Tetragonal LiAgGeN2 from first principles

LiAgGeN2 was built from LiAgPbN2 (P-4m2; itself a randomly generated crystal) by replacing Pb by Ge.

How was it computed?
Structure relaxed by PBEsol in the program VASP. Also run on that structure: r2SCAN+SOC (VASP). Relaxed separately: the machine-learned potential SevenNet-l3i5.

Computing times, on virtual CPUs of a shared Intel Xeon server
Method | k-points | One run
PBEsol (VASP) | 10×10×8 | 65 s on 1 CPU
r2SCAN+SOC (VASP) | 10×10×8 | 9.7 min on 2 CPUs
SevenNet-l3i5 | n/a | under 1 s on 1 CPU
One run is the wall time to compute the 5-atom cell from scratch, at fixed geometry with those k-points, plus any analysis of its bands, orbitals and charges, which differs between methods.

A machine-learned potential finds that this structure, once disturbed, distorts and gains at least 21 meV per atom. The density of states is a broadened average over interpolated bands, and can be 20% or more from the value at the Fermi level itself.

What does the calculation predict?
Property | Method and value
Formation energy (eV/atom) | PBEsol gives 0.106, SevenNet-l3i5 gives 0.171
Volume per atom (Å³) | PBEsol gives 11.85, SevenNet-l3i5 gives 12.76
Bulk modulus (GPa) | PBEsol gives 114
Density of states at E_F (states/eV per atom) | PBEsol gives 0.15, r2SCAN+SOC gives 0.07
Shear modulus (GPa) | PBEsol gives 57
Debye temperature from elasticity (K) | PBEsol gives 448
Highest phonon at Γ (cm⁻¹) | PBEsol gives 721, SevenNet-l3i5 gives 697

It has no band gap in PBEsol, and the states at the Fermi level are mainly N p and Ag d. Local-orbital LDA in the program SIESTA disagrees on the formation energy, giving −0.104 eV/atom.

What is known of its stability?
At 0 K, PBEsol finds no imaginary vibration at the zone centre, though SevenNet-l3i5 finds it unstable, with imaginary vibration at the zone centre (down to 43i cm⁻¹). In PBEsol it is unstable against its elements.

Where are the atoms?
The crystal is tetragonal (P-4m2). Its primitive cell in extended XYZ format, in Å:
5
Lattice="3.3822 0 0 0 3.3822 0 0 0 5.1805" pbc="T T T"
Li 0 0 2.59
N 1.691 0 1.669
N 0 1.691 3.511
Ag 0 0 0
Ge 1.691 1.691 2.59